Relaxed structures from a DFT study of interstitial Ag near the interface of amorphous HfO2 on amorphous In3GaZn2O8

They can include metastable forms and reference structures, such as a clean host or a free molecule. Learned potentials proposed many of the starting structures, and made any amorphous part.

A periodic cell (AgGa20Hf80In60O320Zn40, charge +2, net moment 1 μB), relaxed in HSE06:
521
Lattice="11 11 0 -11 11 0 0 0 26.6804" pbc="T T T"
In 1.689 20.272 0.201
In 1.637 9.287 0.273
O 4.319 16.756 0.3
O 4.482 5.873 0.362
O -5.973 11.006 0.502
O 5.012 11.119 0.554
Ga 0.833 4.079 0.719
Ag 6.64 6.722 0.69
O -7.58 8.279 0.689
O 3.381 8.292 0.683
Ga 0.789 15.105 0.763
In -1.364 1.841 0.93
O -0.479 5.4 0.916
In -1.405 12.809 0.934
O -0.511 16.461 0.924
O 0.354 7.814 1.129
Zn -5.924 12.839 1.103
Zn 5.005 12.973 1.133
O 0.238 18.886 1.152
O -3.876 15.835 1.349
O -3.991 5.308 1.424
Zn -4.125 7.388 1.408
O -2.173 7.341 1.54
O -3.582 9.666 1.455
O 7.537 9.733 1.482
O -2.393 18.288 1.67
In -1.266 20.502 1.696
In -1.416 9.38 1.789
O 0.627 2.623 1.914
O 1.97 5.103 1.902
In -6.18 9.51 1.941
In 4.681 9.569 1.875
O 0.655 10.236 1.914
O -10.248 10.266 1.87
In -9.06 11.986 1.91
O 0.551 13.619 1.915
In 1.832 11.975 2.014
O 1.901 16.099 1.97
In 3.618 6.575 2.1
In 3.638 17.524 2.073
Zn 7.2 11.504 2.221
In -2.12 5.276 2.337
Ga 0.701 6.457 2.376
Zn -3.794 11.349 2.39
O -7.414 13.192 2.44
In -2.107 16.243 2.397
Ga 0.701 17.509 2.378
O -1.788 11.407 2.481
O 9.254 11.459 2.473
O 3.517 13.173 2.459
O 6.407 13.315 2.546
Zn -5.123 15.019 2.542
Zn 5.945 15.171 2.498
O -4.592 13.194 2.567
O -5.651 7.625 2.736
Zn 7.184 8.288 2.696
O -1.84 3.217 2.752
O -1.839 14.194 2.81
O 5.257 7.741 2.898
O 3.052 10.433 2.948
O -7.877 10.451 2.915
Zn 2.981 3.85 3.242
O 2.092 18.417 3.199
O 2.073 7.367 3.258
Zn 2.999 14.849 3.286
O 4.601 5.073 3.426
O 4.573 16.059 3.447
O 5.764 10.678 3.477
O -0.528 5.973 3.643
O -5.255 10.653 3.574
In 1.472 9.249 3.707
O -0.497 16.982 3.657
In 1.541 20.304 3.688
Zn 4.217 11.848 3.841
O -0.75 20.115 3.835
O -0.787 9.094 3.885
Zn -6.771 11.86 3.858
In -0.021 3.346 3.999
Zn -3.23 13.434 4
Zn 7.769 13.458 3.985
In -0.004 14.337 4.02
O -3.134 5.615 4.229
O 0.64 1.285 4.314
O 0.657 12.26 4.286
O -3.116 16.69 4.258
In -1.088 11.115 4.524
In 9.916 11.123 4.524
O 7.329 8.22 4.633
O 1.826 4.022 4.732
In -5.276 6.592 4.665
In 5.642 6.56 4.714
In -1.799 7.375 4.674
In -1.678 18.38 4.706
O 1.831 14.986 4.777
O -3.755 8.09 4.863
O 7.981 11.689 4.942
O -3.019 11.682 4.957
In 6.582 10.005 5.324
In -4.399 9.92 5.357
O -7.549 12.315 5.51
O 3.459 12.288 5.505
O -1.224 3.673 5.633
O -1.218 14.695 5.637
O 3.753 6.9 5.688
O -9.186 9.297 5.737
O 1.8 9.304 5.748
O -3.962 14.132 5.692
O 7.047 14.094 5.698
O 3.785 17.91 5.662
Ga -2.939 4.66 5.856
Ga -2.923 15.681 5.861
In 2.55 5.237 6.244
In 2.585 16.254 6.24
O -4.709 5.522 6.349
O -6.291 9.701 6.341
O 4.712 9.689 6.308
In -9.495 12.106 6.256
In 1.514 12.088 6.254
O -4.675 16.594 6.368
O -1.131 7.904 6.549
Ga -7.684 8.467 6.519
Ga 3.296 8.474 6.525
O -0.378 11.025 6.522
O 10.619 11.016 6.529
O -1.142 18.948 6.58
Ga -6.769 11.401 6.924
Ga 4.234 11.389 6.929
Zn -5.505 14.584 6.909
Zn 5.489 14.59 6.889
Zn 0.27 9.158 6.987
In -3.399 12.429 6.97
In 7.606 12.425 6.975
Zn 0.309 20.172 6.999
O 7.405 10.346 7.193
O -3.58 10.363 7.216
O -5.455 12.57 7.401
O 5.545 12.557 7.401
O 3.837 4.289 7.502
O -2.207 5.296 7.451
O 0.985 5.494 7.505
O 3.819 15.257 7.509
O -2.189 16.315 7.451
O 0.992 16.512 7.481
In -0.455 3.953 7.668
In -0.437 14.96 7.668
O 0.836 2.241 7.915
Ga -1.867 7.024 7.947
O -8.293 11.273 7.914
O 2.708 11.255 7.91
O 0.839 13.233 7.911
Ga -1.867 18.037 7.97
O -1.932 2.301 8.075
O -1.931 13.311 8.061
Zn -4.657 6.049 8.173
Zn -4.653 17.059 8.211
O 2.784 19.105 8.245
O 2.789 8.102 8.252
In -0.715 11.574 8.57
In 10.294 11.57 8.574
O -3.477 7.542 8.739
O 7.523 7.556 8.747
O -4.674 15.091 8.802
O 6.32 15.074 8.81
O 0.449 9.758 8.864
O 0.466 20.761 8.876
Zn 1.455 6.712 8.996
Zn 1.459 17.71 8.987
In -3.984 9.641 9.095
In 7.015 9.656 9.095
O -0.605 7.012 9.291
O -0.598 18.015 9.3
Zn -5.587 12.314 9.427
Zn 5.407 12.313 9.426
Zn -8.883 12.925 9.363
Zn 2.114 12.923 9.364
In -8.396 9.776 9.538
In 2.586 9.767 9.542
In 4.292 4.466 9.565
O -5.992 10.385 9.575
O 4.995 10.38 9.572
In 4.294 15.457 9.56
O -1.984 10.041 9.74
O 9.024 10.033 9.728
O 7.28 12.24 9.706
O -3.717 12.274 9.715
In -2.994 3.357 9.753
O -0.98 4.228 9.792
O -5.746 6.411 9.832
In -2.988 14.364 9.752
O -0.976 15.232 9.789
O 5.263 6.409 9.864
O 3.97 13.445 9.889
O -7.024 13.454 9.881
O 2.646 16.648 10.25
O 2.65 5.662 10.261
Ga -0.519 8.795 10.266
Ga -0.507 19.797 10.272
O -0.584 1.189 10.523
O -0.591 12.195 10.519
O 1.306 8.04 10.716
O -8.691 11.443 10.743
O 2.3 11.438 10.744
O 1.313 19.03 10.719
Ga -1.21 5.898 10.782
Ga -1.208 16.898 10.789
In -4.009 7.041 10.989
In 6.999 7.053 11.023
In 3.763 18.173 11.138
O 1.644 2.961 11.185
O -3 5.26 11.164
In 3.775 7.174 11.163
O -4.369 9.058 11.16
O 6.623 9.064 11.155
In -2.5 11.584 11.246
In 8.51 11.574 11.24
O 1.64 13.954 11.193
O -3 16.262 11.167
O -1.849 7.656 11.327
O -1.846 18.657 11.335
O -7.439 9.14 11.537
Ga -5.847 10.12 11.545
Ga 5.144 10.118 11.54
In -0.398 3.023 11.573
O 3.551 9.14 11.555
In -0.398 14.023 11.579
O -2.498 2.694 11.762
Zn 0.738 11.378 11.843
O -2.49 13.702 11.768
Zn -10.248 11.38 11.852
In -7.44 12.912 11.92
In 3.549 12.907 11.928
O 4.045 4.07 12.101
In 2.028 4.777 12.112
O -0.212 9.686 12.094
O 4.038 15.06 12.102
In 2.024 15.778 12.109
O -0.206 20.685 12.093
O -0.128 5.228 12.166
O -5.579 11.876 12.217
O 5.414 11.871 12.216
O -0.135 16.222 12.173
O -5.602 6.745 12.543
O 5.406 6.753 12.577
In 1.317 8.332 12.793
In 1.316 19.317 12.793
Zn -2.955 4.203 12.9
Zn -2.949 15.205 12.909
O -2.951 10.7 13.021
O 8.039 10.685 13.004
In -1.892 8.797 13.082
In -1.883 19.796 13.093
O -0.164 1.53 13.156
O 2.602 6.604 13.179
O -0.166 12.515 13.163
O 2.597 17.591 13.168
Ga 4.988 5.084 13.269
Ga 4.964 16.094 13.266
O -8.375 12.014 13.567
O 2.632 12.002 13.586
O -5.8 9.853 13.668
O 5.199 9.85 13.682
O -4.606 15.072 13.797
O 6.391 15.107 13.796
O -0.305 7.494 13.859
O -0.306 18.487 13.865
O 1.245 3.947 13.962
Zn -5.134 8.046 13.975
Zn 5.872 8.051 14.037
O 1.242 14.944 13.959
O -3.274 7.748 14.105
O 7.73 7.738 14.105
Hf -4.628 11.401 14.216
Hf 6.363 11.406 14.195
Zn -7.626 10.37 14.334
O -1.8 4.602 14.407
Hf -0.025 5.586 14.365
Zn 3.384 10.364 14.365
O -1.808 15.603 14.422
Hf -0.031 16.581 14.38
Hf 1.206 2.039 14.686
O -8.765 8.766 14.66
O 2.223 8.772 14.686
Zn 9.806 11.746 14.687
Zn -1.203 11.755 14.707
Hf 1.201 13.046 14.68
O 4.335 5.299 15.006
O 4.32 16.301 15.006
O -5.781 12.913 15.1
O 5.222 12.932 15.083
Hf 3.163 6.985 15.328
O -10.491 10.969 15.38
O 0.519 10.985 15.416
O -2.905 11.424 15.401
O 8.09 11.443 15.356
Hf 3.138 18 15.352
Zn -2.712 6.725 15.574
Zn -2.711 17.718 15.578
O -0.549 2.447 15.665
O -6.097 7.971 15.677
O 4.881 8.007 15.722
O -0.547 13.458 15.663
O 1.493 5.949 15.822
Hf -5.16 14.875 15.771
Hf 5.831 14.911 15.761
O 1.486 16.922 15.827
O -0.991 5.949 16.247
O -5.127 10.748 16.183
O 5.881 10.772 16.201
O -8.526 13.392 16.237
O 2.483 13.362 16.233
O -7.876 10.721 16.291
O 3.168 10.683 16.35
O -0.995 16.949 16.267
Hf -1.744 3.867 16.418
O -4.037 5.448 16.395
O -3.504 13.785 16.387
O 7.497 13.809 16.357
Hf -1.749 14.87 16.442
O -4.018 16.422 16.386
Hf 1.372 9.738 16.658
Hf -9.634 9.752 16.671
Hf -6.642 12.197 16.847
Hf 4.358 12.237 16.822
O -3.335 7.931 17.079
O 7.621 7.937 17.075
Hf -5.166 8.92 17.201
O 2.522 7.817 17.307
Hf 5.825 8.973 17.288
Hf -3.187 11.902 17.33
Hf 7.804 11.916 17.275
O 4.674 14.414 17.346
O 2.512 18.829 17.282
O -0.186 19.287 17.337
O -0.181 8.278 17.38
O -6.31 14.389 17.353
O 0.154 4.124 17.589
Hf 0.613 6.383 17.636
O 9.492 10.687 17.641
O 0.139 15.112 17.605
Hf 0.652 17.417 17.648
O -1.479 10.67 17.672
Hf 2.025 3.309 17.92
Hf 2.01 14.3 17.911
O -2.342 4.659 18.207
O -2.368 15.634 18.236
O -1.767 2.073 18.255
O -5.044 12.258 18.323
O 5.964 12.3 18.294
O -1.738 13.057 18.258
Hf -1.938 19.808 18.303
Hf -3.904 6.014 18.363
O 5.289 7.331 18.406
O -5.671 7.369 18.432
Hf -1.935 8.807 18.361
Hf -3.926 17.01 18.35
O -6.487 9.883 18.52
O -3.751 10.024 18.527
O 7.254 10.062 18.524
O 1.379 10.605 18.502
O -9.716 10.69 18.467
O 2.19 5.2 18.713
O -7.633 12.883 18.676
O 3.39 12.88 18.682
O 2.191 16.167 18.708
O 4.592 9.797 18.758
O 0.884 2.131 19.119
O 0.913 13.102 19.088
Hf 3.507 8.059 19.191
Hf -0.451 11.534 19.229
Hf -0.552 0.554 19.257
Hf -0.932 3.677 19.423
Hf -7.389 8.139 19.362
Hf -5.751 13.981 19.437
Hf 5.217 13.989 19.419
Hf -0.94 14.656 19.433
O 6.071 15.749 19.383
O -5 15.8 19.374
O -0.311 5.865 19.52
O -2.631 7.176 19.501
O -0.312 16.873 19.507
O -2.658 18.191 19.485
O 1.506 18.707 19.747
O 1.462 7.718 19.76
O -0.895 20.423 19.91
O -0.951 9.486 20.018
Hf -5.099 10.691 20.03
Hf 2.623 11.591 20.082
Hf -8.517 11.658 20.064
Hf 6.235 10.997 20.16
O 6.791 13.246 20.509
O -4.162 13.426 20.503
Hf 1.532 5.776 20.641
O 3.66 6.628 20.634
Hf 1.535 16.772 20.619
O 3.639 17.56 20.631
O -1.154 1.998 20.709
O -2.294 4.476 20.726
O -8.299 9.702 20.732
O -6.483 12.034 20.713
O -1.104 12.874 20.697
O 2.958 9.602 20.767
O 4.554 12.053 20.764
O -2.249 15.492 20.757
O -5.936 9.03 20.901
O 0.515 4.007 21.03
O 0.769 11.126 20.997
O -10.382 11.181 20.999
O 0.509 14.968 21.017
Hf -1.684 6.317 21.144
O 7.966 10.87 21.083
O -6.714 14.688 21.142
O 4.325 14.705 21.134
Hf -1.706 17.362 21.125
Hf 0.769 9.055 21.22
Hf 0.672 20.064 21.187
O -3.681 10.625 21.394
O 5.825 9.595 21.672
O -8.697 12.913 21.692
O 2.331 12.932 21.654
O 0.129 6.962 21.908
Hf 7.468 14.434 21.943
O 0.102 17.975 21.88
Hf -3.528 14.494 21.974
Hf 0.333 2.146 22.059
O -2.96 7.582 22.076
Hf 0.371 13.122 22.053
O -2.988 18.619 22.095
Hf 4.394 5.494 22.176
Hf 4.418 16.519 22.202
O -4.567 5.176 22.389
O -4.599 16.218 22.392
O 2.291 5.651 22.54
O 2.272 16.647 22.513
Hf -7.116 9.144 22.57
Hf 4.021 9.244 22.625
Hf -2.764 9.487 22.63
Hf 7.943 9.578 22.551
Hf -6.857 13.134 22.634
Hf 4.116 13.204 22.654
O -0.94 20.383 22.747
O 2.002 8.574 22.838
O -0.741 9.379 22.785
O 1.934 19.579 22.834
O -2.105 5.376 23.07
O -6.78 11.028 23.096
O -2.14 16.385 23.086
O 4.03 11.154 23.185
O -4.81 13.348 23.239
O 6.166 13.345 23.231
O -2.082 13.602 23.191
O -2.184 2.642 23.287
O -6.225 7.379 23.26
O 4.758 7.368 23.281
O 4.047 4.061 23.645
O 4.037 15.094 23.61
O 0.54 0.656 23.687
O 0.634 11.682 23.73
O 0.382 3.229 23.803
Hf -3.713 6.567 23.793
Hf 1.352 6.892 23.798
O 0.444 14.239 23.799
Hf -3.731 17.594 23.78
Hf 1.346 17.865 23.789
O -2.355 10.885 24.192
O 8.493 10.899 24.217
O -3.682 8.622 24.253
O 7.164 8.618 24.319
O -7.842 12.79 24.497
Hf -1.259 15.175 24.478
Hf -1.299 4.226 24.551
Hf -3.43 12.626 24.576
O 3.205 12.964 24.639
Hf -0.59 21.218 24.578
Hf -0.468 10.248 24.662
Hf 7.484 12.739 24.686
O -7.278 9.211 24.84
O 3.783 9.272 24.812
O -0.045 5.916 24.905
O -4.859 11.162 24.906
O 6.083 11.222 24.941
O -0.081 16.906 24.884
O -5.231 5.825 24.989
O 5.773 5.814 25.02
O 2.79 17.304 25.032
O 2.815 6.334 25.104
Hf 1.138 1.86 25.233
O 0.593 8.511 25.235
Hf -6.875 11.121 25.233
O 0.538 19.491 25.222
Hf 4.084 11.213 25.292
Hf 1.15 12.924 25.287
O -2.941 14.443 25.365
O -2.957 3.508 25.527
O -2.564 6.212 25.472
Hf 4.469 7.468 25.485
O -2.608 17.298 25.495
Hf 3.8 4.406 25.571
Hf -6.526 7.385 25.563
Hf 3.81 15.312 25.577
Hf 7.28 9.92 26.034
O -0.204 0.53 26.145
Hf -3.709 9.878 26.064
O -0.404 3.111 26.204
O 2.141 3.529 26.217
O -1.7 9.153 26.2
O -0.181 11.582 26.181
O -0.438 14.153 26.208
Zn -4.338 15.358 26.173
O -1.743 20.131 26.189
Zn -4.274 4.69 26.304
Hf -0.976 7.115 26.345
O 2.115 14.55 26.303
Hf -0.972 18.103 26.293
O -5.872 14.153 26.388
O 5.266 14.181 26.357
O -4.985 8.311 26.546
O -8.635 11.328 26.481
O 2.342 11.321 26.52
O 5.874 8.515 26.642
O -3.056 11.965 26.562
O 7.924 11.957 26.636
